Relaxed structures from a DFT study of the aqueous cleavage of the Si-O bond of Si(OH)3-OAs(OH)2 (a cluster model of arsenic-doped oxide) by water (helped by H3PO4); 3 further explicit waters

They can include metastable forms and fragments. Learned potentials proposed many of the starting structures.

The reactants' complex (1 As, 16 H, 14 O, 1 P and 1 Si atoms, singlet), relaxed in B3LYP-D4 in a continuum of water:
33
pbc="F F F"
O -0.466 -1.631 -1.336
As 0.731 -2.62 -0.418
O -0.516 -2.912 0.89
O 1.603 -1.27 0.42
Si 1.987 0.312 0.396
O 1.429 1.075 -0.94
O 3.611 0.489 0.441
O 1.343 1.089 1.685
O -1.216 -1.061 2.577
O -3.301 2.211 0.147
P -2.056 1.404 0.068
O -1.299 1.13 1.364
O -1.037 2.148 -0.929
O -2.406 0.012 -0.622
O -1.203 1.687 -3.719
O 0.935 -0.541 3.905
O 0.742 -0.119 -3.215
H -0.034 -1.195 -2.119
H -0.3 -3.732 1.368
H 1.347 0.606 -1.814
H 4.127 -0.041 1.067
H 0.356 1.218 1.619
H -0.404 -0.913 3.181
H -0.951 -1.777 1.91
H -1.634 -0.6 -0.807
H -1.323 -0.168 2.044
H -0.102 1.8 -0.9
H -1.298 1.921 -2.771
H -2.05 1.284 -3.963
H 1.253 0.128 3.257
H 0.799 -0.059 4.736
H 0.05 0.511 -3.55
H 1.282 -0.387 -3.974

The products' complex (1 As, 16 H, 14 O, 1 P and 1 Si atoms, singlet), relaxed in B3LYP-D4 in a continuum of water:
33
pbc="F F F"
O 0.442 -1.26 -2.769
As 2.228 -1.408 -2.221
O 2.024 -2.863 -1.188
O 2.049 -0.161 -0.925
Si -0.358 2.203 -1.564
O 1.265 2.32 -1.716
O -0.996 1.053 -2.531
O -0.751 1.907 0.004
O -0.902 3.678 -2.013
O -1.358 -2.185 -1.09
P -1.145 -1.686 0.394
O 0.344 -1.667 0.705
O -1.889 -2.804 1.259
O -1.879 -0.404 0.682
O 1.368 2.034 1.737
O -1.584 0.166 3.351
O 0.897 -0.238 2.779
H 0.342 -1.624 -3.666
H 1.4 -2.671 -0.446
H 1.723 1.482 -1.46
H -0.48 0.218 -2.644
H -1.191 1.041 0.238
H 0.612 2.059 1.097
H -1.83 3.905 -1.858
H -0.668 -1.86 -1.747
H 1.412 -0.477 -0.239
H -1.495 -3.691 1.2
H 1.18 0.674 2.377
H 2.167 2.049 1.186
H -1.779 1.095 3.554
H -1.85 0.037 2.407
H 0.751 -0.854 1.973
H -0.051 -0.069 3.134

An intermediate (1 As, 16 H, 14 O, 1 P and 1 Si atoms, singlet), relaxed in B3LYP-D4 in a continuum of water:
33
pbc="F F F"
O -1.877 1.081 -1.666
As -2.968 1.073 -0.169
O -3.605 -0.567 -0.279
O -1.437 0.654 0.849
Si 0.243 1.506 1.175
O 0.935 0.067 1.533
O 0.311 2.102 -0.357
O -0.415 2.42 2.387
O -1.809 -1.542 2.146
O -1.759 -2.47 -0.394
P -0.466 -2.239 -1.14
O -0.702 -1.216 -2.337
O -0.025 -3.562 -1.928
O 0.726 -1.847 -0.31
O 3.801 1.381 0.212
O 2.766 -0.457 -1.465
O 1.872 2.338 1.576
H -2.281 1.599 -2.384
H -2.909 -1.283 -0.39
H 0.767 -0.68 0.9
H -0.386 1.8 -0.977
H -1.368 2.305 2.514
H -1.585 -0.18 1.429
H -1.026 -1.78 2.665
H -1.748 -2.074 1.313
H -1.157 -0.363 -2.087
H -0.733 -3.969 -2.454
H 3.428 0.685 -0.398
H 4.439 0.918 0.776
H 2.383 -0.013 -2.236
H 2.015 -0.966 -1.066
H 1.894 3.307 1.522
H 2.675 1.971 1.041

An intermediate (1 As, 16 H, 14 O, 1 P and 1 Si atoms, singlet), relaxed in B3LYP-D4 in a continuum of water:
33
pbc="F F F"
O 2.491 2.635 -1.014
As 0.993 3.422 -1.771
O 0.525 1.899 -2.723
O -0.066 3.087 -0.412
Si -0.428 1.698 0.595
O -1.598 2.536 1.435
O -0.9 0.712 -0.699
O -0.894 0.276 1.753
O 1.12 1.464 1.158
O -0.31 -1.748 -1.038
P 0.732 -2.332 -0.027
O 0.391 -2.047 1.399
O 2.152 -1.862 -0.442
O 0.693 -3.9 -0.234
O 2.495 0.075 -1.989
O -2.06 -3.118 2.211
O -3.31 -0.723 1.863
H 3.26 3.217 -1.131
H 0.3 2.144 -3.637
H -1.724 3.434 1.096
H -0.639 1.095 -1.565
H -1.859 -0.017 1.763
H 1.787 1.944 0.631
H 1.01 -4.218 -1.098
H -0.572 -0.764 -0.883
H -0.357 -0.559 1.67
H 2.253 -1.036 -1.087
H 1.681 0.382 -2.441
H 2.745 0.896 -1.506
H -2.01 -3.411 3.134
H -1.154 -2.804 1.99
H -3.764 -0.727 1.006
H -2.98 -1.65 1.991
